Relaxed structures: Pnma Ca2Sn(001) on Pca21 ZrO2(100)

2 cells of Ca2Sn(001) on 3 of ZrO2(100), with [010] along [010]; the film is strained by +0.5% and −3.5% in the plane and +0.9% along its normal. The learned potential PET-MAD placed the film on the substrate, for up to three pairs of terminations. DFT then relaxed up to 6 Å on each side of the interface, with the rest of the substrate held and the rest of the film rigid, and the same atoms of each slab alone.

The interface (40 Ca, 84 O, 20 Sn and 42 Zr atoms), relaxed in r2SCAN+rVV10:
186
Lattice="5.0641 0 0 0 15.2562 0 0 0 56" pbc="T T F"
O 0.026 3.837 7.071
O 0.026 8.922 7.071
O 0.026 14.007 7.071
O 2.509 1.144 7.253
O 2.509 6.23 7.253
O 2.509 11.315 7.253
Zr 1.216 2.555 8.02
Zr 1.216 7.64 8.02
Zr 1.216 12.726 8.02
Zr 3.831 5.036 8.176
Zr 3.831 10.122 8.176
Zr 3.831 15.207 8.176
O 2.74 3.485 8.875
O 2.74 8.57 8.875
O 2.74 13.656 8.875
O 0.097 1.267 9.132
O 0.097 6.352 9.132
O 0.097 11.438 9.132
O 0.111 3.8 9.669
O 0.111 8.885 9.669
O 0.111 13.971 9.669
O 2.765 0.863 9.998
O 2.765 5.948 9.998
O 2.765 11.034 9.998
Zr 3.851 2.543 10.617
Zr 3.851 7.628 10.617
Zr 3.851 12.714 10.617
Zr 1.19 5.065 10.905
Zr 1.19 10.15 10.905
Zr 1.19 15.236 10.905
O 2.205 3.311 11.5
O 2.205 8.397 11.5
O 2.205 13.482 11.5
O 4.886 1.264 11.918
O 4.886 6.349 11.918
O 4.886 11.434 11.918
O 4.88 3.803 12.24
O 4.88 8.888 12.24
O 4.88 13.974 12.24
O 2.175 0.709 12.711
O 2.175 5.795 12.711
O 2.175 10.88 12.711
Zr 1.179 2.551 13.247
Zr 1.179 7.636 13.247
Zr 1.179 12.722 13.247
Zr 3.885 0.008 13.571
Zr 3.885 5.094 13.571
Zr 3.885 10.179 13.571
O 2.889 3.252 14.107
O 2.889 8.337 14.107
O 2.889 13.423 14.107
O 0.195 1.272 14.635
O 0.195 6.357 14.635
O 0.195 11.442 14.635
O 0.195 3.814 14.819
O 0.195 8.9 14.819
O 0.195 13.985 14.819
O 2.889 0.709 15.347
O 2.889 5.795 15.347
O 2.889 10.88 15.347
Zr 3.885 2.551 15.883
Zr 3.885 7.636 15.883
Zr 3.885 12.722 15.883
Zr 1.179 0.008 16.207
Zr 1.179 5.094 16.207
Zr 1.179 10.179 16.207
O 2.175 3.252 16.743
O 2.175 8.337 16.743
O 2.175 13.423 16.743
O 4.869 1.272 17.271
O 4.869 6.357 17.271
O 4.869 11.442 17.271
O 4.869 3.814 17.455
O 4.869 8.9 17.455
O 4.869 13.985 17.455
O 2.175 0.709 17.983
O 2.175 5.795 17.983
O 2.175 10.88 17.983
Zr 1.179 2.551 18.519
Zr 1.179 7.636 18.519
Zr 1.179 12.722 18.519
Zr 3.885 0.008 18.843
Zr 3.885 5.094 18.843
Zr 3.885 10.179 18.843
O 2.889 3.252 19.379
O 2.889 8.337 19.379
O 2.889 13.423 19.379
O 0.195 1.257 19.861
O 0.193 6.341 19.863
O 0.164 11.438 19.869
O 0.211 3.799 20.089
O 0.164 13.984 20.145
O 0.207 8.886 20.199
O 2.87 0.739 20.631
O 2.839 5.869 20.591
O 2.813 10.97 20.565
Zr 3.959 2.461 21.128
Zr 3.892 7.628 21.193
Zr 3.856 12.684 21.192
Zr 1.145 5.123 21.417
Zr 1.21 10.199 21.526
Zr 1.229 15.153 21.505
O 2.163 13.414 22.034
O 2.446 3.482 22.14
O 2.563 8.74 22.142
O 4.783 6.218 22.417
O 4.989 1.189 22.461
O 4.828 11.361 22.463
O 5.036 3.69 22.671
O 4.926 13.983 22.913
O 5.054 8.674 23.035
O 2.099 6.049 23.204
O 2.148 11.041 23.29
O 2.33 0.787 23.35
Zr 3.583 4.773 23.634
Zr 1.232 2.422 23.783
Zr 3.607 9.845 23.911
Zr 1.089 12.631 23.931
Zr 0.911 7.253 24.295
Zr 3.947 15.203 24.288
O 2.872 13.489 24.563
O 2.413 3.651 24.925
O 2.261 8.738 24.913
O 4.606 5.717 24.968
O 4.924 1.795 25.057
O 4.811 11.011 25.097
Ca 3.564 12.433 26.416
Sn 0.837 14.274 26.729
Ca 3.323 4.941 26.781
Ca 0.979 9.891 26.796
Ca 0.697 2.139 27.169
Sn 0.83 6.834 27.361
Ca 3.289 15.01 28.675
Ca 3.398 7.785 28.798
Sn 3.361 10.821 29.048
Sn 3.279 2.842 29.142
Ca 0.809 12.648 29.805
Ca 0.778 5.048 29.898
Ca 0.788 1.285 31.035
Ca 0.834 8.928 30.95
Sn 3.334 6.878 31.799
Sn 3.334 14.506 31.799
Ca 3.336 3.681 32.153
Ca 3.336 11.309 32.153
Ca 0.802 6.194 33.523
Ca 0.802 13.822 33.523
Sn 0.803 2.99 33.876
Sn 0.803 10.618 33.876
Ca 3.335 0.954 34.652
Ca 3.335 8.582 34.652
Ca 3.339 4.772 35.832
Ca 3.339 12.4 35.832
Sn 0.805 6.807 36.609
Sn 0.805 14.435 36.609
Ca 0.804 2.377 36.961
Ca 0.804 10.005 36.961
Ca 3.337 7.491 38.336
Ca 3.337 15.119 38.336
Sn 3.337 3.066 38.687
Sn 3.337 10.694 38.687
Ca 0.805 5.103 39.466
Ca 0.805 12.731 39.466
Ca 0.801 1.288 40.642
Ca 0.801 8.916 40.642
Sn 3.334 6.878 41.42
Sn 3.334 14.506 41.42
Ca 3.336 3.681 41.773
Ca 3.336 11.309 41.773
Ca 0.802 6.194 43.144
Ca 0.802 13.822 43.144
Sn 0.803 2.99 43.497
Sn 0.803 10.618 43.497
Ca 3.338 0.976 44.315
Ca 3.338 8.605 44.315
Ca 3.338 4.791 45.435
Ca 3.338 12.419 45.435
Sn 0.802 6.796 46.271
Sn 0.802 14.424 46.271
Ca 0.803 2.301 46.574
Ca 0.803 9.929 46.574
Ca 3.332 0.025 48.043
Ca 3.332 7.653 48.043
Sn 3.333 3.161 48.189
Sn 3.333 10.789 48.189
Ca 0.803 4.785 48.862
Ca 0.803 12.413 48.862

The strained slab of Pnma Ca2Sn(001) alone (40 Ca and 20 Sn atoms), relaxed in r2SCAN+rVV10:
60
Lattice="5.0641 0 0 0 15.2562 0 0 0 35.84" pbc="T T F"
Ca 3.3 5.051 6.715
Ca 3.3 12.679 6.715
Sn 0.768 6.675 7.346
Sn 0.768 14.303 7.346
Ca 0.768 2.197 7.555
Ca 0.768 9.825 7.555
Ca 3.3 7.521 9.01
Ca 3.3 15.149 9.01
Sn 3.3 3.04 9.293
Sn 3.3 10.668 9.293
Ca 0.769 5.043 10.13
Ca 0.769 12.671 10.13
Ca 0.768 1.22 11.293
Ca 0.768 8.848 11.293
Sn 3.299 6.827 12.071
Sn 3.299 14.455 12.071
Ca 3.301 3.63 12.425
Ca 3.301 11.258 12.425
Ca 0.767 6.143 13.795
Ca 0.767 13.771 13.795
Sn 0.768 2.939 14.148
Sn 0.768 10.567 14.148
Ca 3.3 0.903 14.924
Ca 3.3 8.531 14.924
Ca 3.304 4.721 16.103
Ca 3.304 12.349 16.103
Sn 0.77 6.756 16.88
Sn 0.77 14.384 16.88
Ca 0.769 2.325 17.233
Ca 0.769 9.954 17.233
Ca 3.302 7.44 18.608
Ca 3.302 15.068 18.608
Sn 3.301 3.015 18.959
Sn 3.301 10.643 18.959
Ca 0.77 5.052 19.738
Ca 0.77 12.68 19.738
Ca 0.766 1.237 20.914
Ca 0.766 8.865 20.914
Sn 3.299 6.827 21.692
Sn 3.299 14.455 21.692
Ca 3.301 3.63 22.045
Ca 3.301 11.258 22.045
Ca 0.767 6.143 23.415
Ca 0.767 13.771 23.415
Sn 0.768 2.939 23.768
Sn 0.768 10.567 23.768
Ca 3.303 0.925 24.587
Ca 3.303 8.553 24.587
Ca 3.303 4.74 25.706
Ca 3.303 12.368 25.706
Sn 0.767 6.745 26.543
Sn 0.767 14.373 26.543
Ca 0.768 2.25 26.846
Ca 0.768 9.878 26.846
Ca 3.297 7.601 28.315
Ca 3.297 15.23 28.315
Sn 3.298 3.11 28.461
Sn 3.298 10.738 28.461
Ca 0.768 4.734 29.134
Ca 0.768 12.362 29.134
